Relaxed point defects in K2MgP2S6 (P21/c)

Each is one defect in a periodic cell, named by the atoms that it adds and removes. Nearby atoms may have rearranged, and its site needn't be the most stable one. Unless it was free, the lattice is the bulk crystal's, which may come from another functional.

Ca in place of one K atom (CaK11Mg6P12S36, charge +1), loosely relaxed in r2SCAN+rVV10:
66
Lattice="-7.7711 0 -7.1406 0 -12.1156 0 -10.7402 0 7.1421" pbc="T T T"
Mg -7.721 -0.071 -6.998
S -8.505 -7.16 -5.352
S -9.361 -1.227 -5.3
S -6.038 -11.3 -5.212
P -7.315 -5.756 -4.477
S -8.445 -4.159 -3.976
K -11.976 -2.371 -3.945
K -5.68 -2.285 -3.87
Mg -10.151 -6.086 -3.62
Mg -3.918 -6.125 -3.516
Ca -8.264 -9.66 -3.41
S -11.784 -8.052 -3.151
S -5.666 -8.34 -3.125
P -6.718 -6.711 -2.572
P -12.891 -6.432 -2.645
S -7.645 -0.191 -2.18
S -10.562 -10.668 -1.892
S -13.967 -0.847 -1.88
S -8.523 -7.186 -1.782
S -11.67 -5.055 -1.806
S -2.276 -7.046 -1.718
S -14.628 -6.777 -1.697
S -4.405 -10.903 -1.626
S -5.545 -5.392 -1.62
P -9.433 -0.095 -1.226
S -10.572 -1.756 -1.064
P -15.705 -0.469 -0.925
P -3.314 -0.323 -0.908
S -4.517 -1.937 -0.655
K -8.162 -3.918 -0.388
K -1.889 -3.804 -0.363
S -16.81 -2.077 -0.376
Mg -12.273 -12.074 -0.118
K -14.072 -3.838 -0.083
Mg -6.088 -12.029 -0.018
K -16.754 -8.341 0.114
S -13.934 -10.054 0.406
K -4.27 -8.357 0.482
K -10.45 -8.264 0.512
S -7.702 -10.062 0.724
P -8.874 -11.698 0.863
P -15.029 -11.66 0.977
S -1.558 -10.176 0.985
P -2.744 -11.831 1.162
S -7.782 -1.159 1.492
S -3.985 -5.238 1.631
S -6.929 -7.008 1.715
S -13.085 -6.886 1.712
S -10.65 -11.441 1.784
S -16.303 -5.388 1.757
S -10.193 -5.057 1.785
S -13.82 -0.903 1.839
S -4.523 -11.499 2.035
P -5.758 -5.589 2.538
P -11.93 -5.544 2.68
S -6.906 -3.995 2.993
S -13.082 -4.001 3.304
K -10.145 -2.195 3.493
K -12.833 -9.901 3.614
Mg -8.502 -6.023 3.561
K -6.662 -9.854 3.907
S -10.108 -8.113 3.922
P -11.266 -6.569 4.539
S -12.285 -0.617 5.325
S -9.153 -11.225 5.364
S -10.093 -5.236 5.492

Ca in place of one K atom (CaK11Mg6P12S36, charge -1), loosely relaxed in r2SCAN+rVV10:
66
Lattice="-7.7711 0 -7.1406 0 -12.1156 0 -10.7402 0 7.1421" pbc="T T T"
S -8.538 -6.677 -5.668
S -9.308 -1.05 -5.353
S -6.288 -11.393 -5.249
P -7.323 -5.508 -4.577
S -8.423 -4.005 -3.793
K -11.819 -2.176 -3.757
Mg -10.133 -6.054 -3.685
K -5.742 -2.181 -3.604
S -5.594 -8.219 -3.534
S -11.786 -8.072 -3.286
P -6.721 -6.697 -2.802
P -12.855 -6.5 -2.631
Ca -7.678 -10.04 -2.49
S -8.522 -7.247 -2.069
S -4.51 -11.251 -1.873
S -13.954 -0.622 -1.859
S -2.283 -6.949 -1.791
S -10.58 -10.829 -1.675
S -14.604 -6.906 -1.712
S -5.549 -5.478 -1.712
S -11.619 -5.184 -1.725
S -7.804 -0.671 -1.691
P -3.411 -0.538 -0.952
P -15.749 -0.348 -0.98
P -9.564 -0.213 -0.745
S -16.845 -2.017 -0.63
S -10.717 -1.888 -0.641
S -4.606 -2.07 -0.397
K -14.108 -3.756 -0.292
K -1.822 -3.839 -0.212
K -7.839 -3.611 -0.117
S -7.059 -9.674 0.041
Mg -12.425 -0.004 0.092
Mg -6.187 -11.915 0.174
K -16.802 -8.356 0.224
K -4.342 -8.29 0.323
S -1.602 -10.155 0.403
K -10.05 -8.394 0.536
S -14.064 -10.098 0.724
P -2.717 -11.745 0.967
P -15.219 -11.718 1.052
P -9.197 -11.492 1.338
S -12.994 -7.027 1.643
S -6.909 -6.79 1.686
S -10.07 -5.247 1.682
S -16.279 -5.042 1.749
S -4.01 -5.048 1.721
S -14.121 -1.098 1.822
S -4.391 -11.343 1.984
S -7.753 -0.762 1.953
S -11.062 -11.983 2.134
P -11.854 -5.636 2.541
P -5.747 -5.469 2.657
S -12.992 -4.052 3.054
S -6.857 -3.892 3.274
K -6.863 -9.853 3.376
K -10.069 -2.445 3.408
Mg -14.629 -6.102 3.474
Mg -8.455 -6.037 3.604
K -12.745 -10.002 3.864
S -10.084 -8.13 3.991
P -11.253 -6.548 4.477
S -9.17 -11.059 5.34
S -12.415 -1.019 5.277
S -10.09 -5.177 5.402
Mg -10.768 -0.073 7.061

Ca in place of one K atom (CaK11Mg6P12S36, atomic moments summing to 0.6 μB), loosely relaxed in r2SCAN+rVV10:
66
Lattice="-7.7711 0 -7.1406 0 -12.1156 0 -10.7402 0 7.1421" pbc="T T T"
Mg -7.737 -0.08 -7.027
S -9.383 -1.296 -5.367
S -8.699 -7.321 -5.255
S -6.056 -11.322 -5.227
P -7.406 -5.604 -4.702
K -11.928 -2.421 -3.911
K -5.762 -2.332 -3.883
S -8.554 -4.096 -3.797
Mg -10.114 -6.096 -3.556
Mg -3.896 -6.075 -3.557
Ca -8.306 -9.545 -3.438
S -5.677 -8.269 -3.295
S -11.791 -8.056 -3.077
P -6.737 -6.609 -2.774
P -12.894 -6.439 -2.578
S -7.671 -0.144 -2.202
S -10.586 -10.653 -1.855
S -13.966 -0.841 -1.893
S -8.45 -7.139 -1.79
S -2.296 -7.066 -1.758
S -5.542 -5.364 -1.718
S -11.668 -5.068 -1.74
S -4.418 -10.875 -1.638
S -14.632 -6.794 -1.631
P -9.444 -0.085 -1.224
S -10.575 -1.751 -1.059
P -3.328 -0.321 -0.964
P -15.711 -0.467 -0.947
S -4.527 -1.942 -0.75
K -8.165 -3.973 -0.451
S -16.818 -2.077 -0.415
K -1.912 -3.882 -0.322
Mg -12.277 -12.06 -0.118
K -14.075 -3.831 -0.071
Mg -6.093 -12.041 -0.05
K -16.784 -8.239 0.267
S -13.951 -10.06 0.406
K -4.186 -8.319 0.536
K -10.372 -8.215 0.489
S -7.702 -10.086 0.756
P -8.875 -11.723 0.869
P -15.049 -11.671 0.965
S -1.574 -10.237 0.957
P -2.754 -11.886 1.115
S -7.783 -1.202 1.455
S -13.002 -6.869 1.696
S -4.01 -5.246 1.681
S -10.648 -11.477 1.802
S -6.923 -7.04 1.778
S -16.149 -5.239 1.803
S -10.096 -5.075 1.837
S -13.837 -0.912 1.826
S -4.531 -11.56 2.007
P -5.763 -5.608 2.6
P -11.858 -5.547 2.695
S -6.906 -4.014 3.066
S -12.969 -3.981 3.317
K -10.105 -2.215 3.511
K -12.867 -9.873 3.573
Mg -8.484 -6.065 3.633
K -6.643 -9.849 3.926
S -10.101 -8.153 3.945
P -11.256 -6.603 4.555
S -12.292 -0.593 5.271
S -9.147 -11.208 5.351
S -10.089 -5.308 5.564

Ca in place of one K atom (CaK11Mg6P12S36, charge +1), loosely relaxed in HSE06:
66
Lattice="-7.7711 0 -7.1406 0 -12.1156 0 -10.7402 0 7.1421" pbc="T T T"
Mg -7.706 -0.072 -7.001
S -8.497 -7.168 -5.334
S -9.355 -1.236 -5.332
S -6.033 -11.309 -5.215
P -7.316 -5.762 -4.471
S -8.435 -4.167 -3.973
K -11.98 -2.369 -3.936
K -5.679 -2.282 -3.868
Mg -10.147 -6.082 -3.617
Mg -3.918 -6.127 -3.516
Ca -8.263 -9.658 -3.404
S -5.674 -8.333 -3.128
S -11.78 -8.04 -3.146
P -6.725 -6.712 -2.579
P -12.885 -6.427 -2.65
S -7.653 -0.156 -2.159
S -10.558 -10.647 -1.864
S -13.981 -0.837 -1.872
S -8.52 -7.183 -1.79
S -11.671 -5.053 -1.815
S -2.266 -7.038 -1.732
S -14.617 -6.763 -1.707
S -4.409 -10.892 -1.604
S -5.557 -5.386 -1.646
P -9.44 -0.079 -1.224
S -10.564 -1.733 -1.046
P -15.709 -0.46 -0.921
P -3.303 -0.3 -0.91
S -4.502 -1.903 -0.664
K -8.16 -3.912 -0.381
K -1.887 -3.81 -0.358
S -16.805 -2.068 -0.387
Mg -12.287 -12.072 -0.127
K -14.071 -3.836 -0.089
Mg -6.087 -12.031 -0.02
K -16.75 -8.339 0.103
S -13.941 -10.067 0.421
K -4.278 -8.352 0.477
K -10.456 -8.254 0.504
S -7.71 -10.094 0.719
P -8.877 -11.719 0.86
P -15.031 -11.67 0.973
S -1.553 -10.201 0.992
P -2.741 -11.843 1.158
S -7.778 -1.173 1.464
S -6.936 -7.014 1.729
S -13.087 -6.883 1.721
S -4.001 -5.247 1.651
S -10.657 -11.474 1.756
S -16.31 -5.395 1.769
S -10.196 -5.065 1.798
S -13.825 -0.912 1.824
S -4.519 -11.523 2.014
P -5.768 -5.601 2.549
P -11.929 -5.551 2.684
S -6.904 -4.007 2.997
S -13.079 -4.018 3.304
K -10.144 -2.2 3.491
K -12.833 -9.902 3.622
Mg -8.504 -6.025 3.565
K -6.66 -9.85 3.904
S -10.113 -8.102 3.919
P -11.262 -6.562 4.53
S -12.277 -0.602 5.343
S -9.148 -11.218 5.368
S -10.092 -5.238 5.486

Ca in place of one K atom (CaK11Mg6P12S36, atomic moments summing to 0.6 μB), relaxed in HSE06:
66
Lattice="-7.7711 0 -7.1406 0 -12.1156 0 -10.7402 0 7.1421" pbc="T T T"
Mg -7.715 -0.062 -6.993
S -9.3 -10.22 -6.049
S -9.361 -1.299 -5.38
S -6.02 -11.241 -5.258
S -8.436 -7.24 -5.182
P -7.294 -5.8 -4.283
S -8.479 -4.2 -3.932
K -11.926 -2.433 -3.905
K -5.731 -2.327 -3.9
Mg -3.946 -6.092 -3.554
Mg -10.143 -6.165 -3.501
Ca -8.161 -9.5 -3.249
S -11.888 -8.096 -3.109
S -5.568 -8.166 -2.877
P -12.951 -6.458 -2.644
P -6.645 -6.521 -2.265
S -7.65 -0.159 -2.173
S -10.592 -10.725 -1.878
S -5.291 -4.916 -1.858
S -13.973 -0.896 -1.851
S -8.721 -7.259 -1.773
S -2.237 -7.049 -1.785
S -11.76 -5.085 -1.787
S -14.712 -6.757 -1.735
S -4.387 -10.821 -1.573
P -9.436 -0.119 -1.23
S -10.533 -1.792 -1.04
P -15.704 -0.482 -0.92
P -3.289 -0.251 -0.912
S -4.484 -1.858 -0.731
K -8.049 -3.991 -0.412
K -2.017 -3.906 -0.437
S -16.818 -2.065 -0.351
Mg -12.261 -12.082 -0.15
Mg -6.073 -12.032 -0.037
K -14.125 -3.892 -0.034
K -16.819 -8.309 0.082
S -13.929 -10.066 0.338
K -10.516 -8.29 0.441
K -4.209 -8.331 0.479
S -7.712 -10.101 0.702
P -8.872 -11.732 0.845
P -15.02 -11.647 0.95
P -2.721 -11.858 1.169
S -7.764 -1.174 1.468
S -6.912 -7.01 1.669
S -13.09 -6.86 1.684
S -3.949 -5.298 1.707
S -10.165 -5.095 1.729
S -10.646 -11.504 1.763
S -16.379 -5.445 1.768
S -13.823 -0.872 1.833
S -4.51 -11.586 2.028
P -5.749 -5.621 2.538
P -11.903 -5.54 2.629
S -6.885 -4.012 2.944
S -13.014 -3.982 3.231
K -12.9 -9.848 3.547
Mg -8.505 -6.03 3.491
K -10.138 -2.226 3.487
K -6.705 -9.872 3.853
S -10.104 -8.109 3.86
P -11.249 -6.564 4.474
S -9.137 -11.257 5.338
S -12.264 -0.505 5.318
S -10.092 -5.228 5.425

Ca in place of one K atom (CaK11Mg6P12S36, charge -1), relaxed in HSE06:
66
Lattice="-7.7711 0 -7.1406 0 -12.1156 0 -10.7402 0 7.1421" pbc="T T T"
S -8.533 -6.679 -5.661
S -9.308 -1.064 -5.372
S -6.289 -11.409 -5.242
P -7.326 -5.511 -4.572
S -8.422 -4.011 -3.798
K -11.822 -2.175 -3.759
Mg -10.126 -6.059 -3.681
K -5.745 -2.184 -3.603
S -5.61 -8.213 -3.527
S -11.779 -8.069 -3.288
P -6.725 -6.688 -2.808
P -12.851 -6.503 -2.64
Ca -7.666 -10.03 -2.439
S -8.51 -7.251 -2.065
S -4.492 -11.244 -1.858
S -2.281 -6.942 -1.804
S -13.962 -0.593 -1.847
S -14.595 -6.905 -1.727
S -5.553 -5.476 -1.725
S -11.622 -5.194 -1.734
S -7.822 -0.651 -1.699
S -10.585 -10.823 -1.649
P -15.747 -0.33 -0.967
P -3.408 -0.537 -0.949
S -10.722 -1.869 -0.664
P -9.57 -0.207 -0.742
S -16.84 -1.993 -0.64
S -4.602 -2.061 -0.407
K -14.107 -3.753 -0.294
K -1.825 -3.834 -0.222
K -7.856 -3.604 -0.122
S -7.064 -9.66 0.039
Mg -12.43 -0.009 0.098
Mg -6.19 -11.891 0.166
K -16.799 -8.363 0.228
K -4.358 -8.304 0.337
S -1.606 -10.174 0.418
K -10.035 -8.401 0.541
S -14.069 -10.121 0.751
P -2.717 -11.763 0.961
P -15.224 -11.731 1.061
P -9.189 -11.506 1.32
S -12.999 -7.028 1.655
S -6.908 -6.775 1.698
S -10.082 -5.257 1.687
S -4.01 -5.054 1.735
S -16.292 -5.039 1.757
S -14.129 -1.112 1.81
S -7.758 -0.776 1.92
S -4.38 -11.377 1.984
S -11.044 -12 2.107
P -11.859 -5.64 2.543
P -5.742 -5.47 2.667
S -12.998 -4.066 3.05
S -6.845 -3.9 3.28
K -6.849 -9.85 3.35
K -10.064 -2.455 3.4
Mg -14.636 -6.1 3.469
Mg -8.454 -6.026 3.603
K -12.726 -10.009 3.842
S -10.087 -8.11 3.995
P -11.257 -6.537 4.467
S -12.416 -1.01 5.286
S -9.163 -11.04 5.369
S -10.094 -5.18 5.393
Mg -10.769 -0.072 7.062
